Relaxed structures: Ni5Al3 with Zn on 1 of 9 Al sites

The cell and atoms relaxed within their starting symmetry. The learned potential PET-MAD chose the sites of any additives.

The crystal (Al8Ni15Zn), relaxed in r2SCAN:
{"group": "C2/m", "cell": {"a": 10.452, "b": 6.627, "c": 8.25, "beta": 108.18}, "sites": [["Al", "4i", 0.0731, 0.5, 0.3495], ["Al", "4i", 0.0927, 0, 0.3149], ["Al", "4i", 0.1674, 0, 0.6679], ["Al", "4i", 0.2428, 0, 0.019], ["Ni", "2a", 0, 0, 0], ["Ni", "4f", 0.25, 0.25, 0.5], ["Ni", "4h", 0, 0.2254, 0.5], ["Ni", "4i", 0.1662, 0.5, 0.6663], ["Ni", "8j", 0.0836, 0.2472, 0.833], ["Ni", "8j", 0.1669, 0.2709, 0.1669], ["Zn", "2b", 0, 0.5, 0]]}
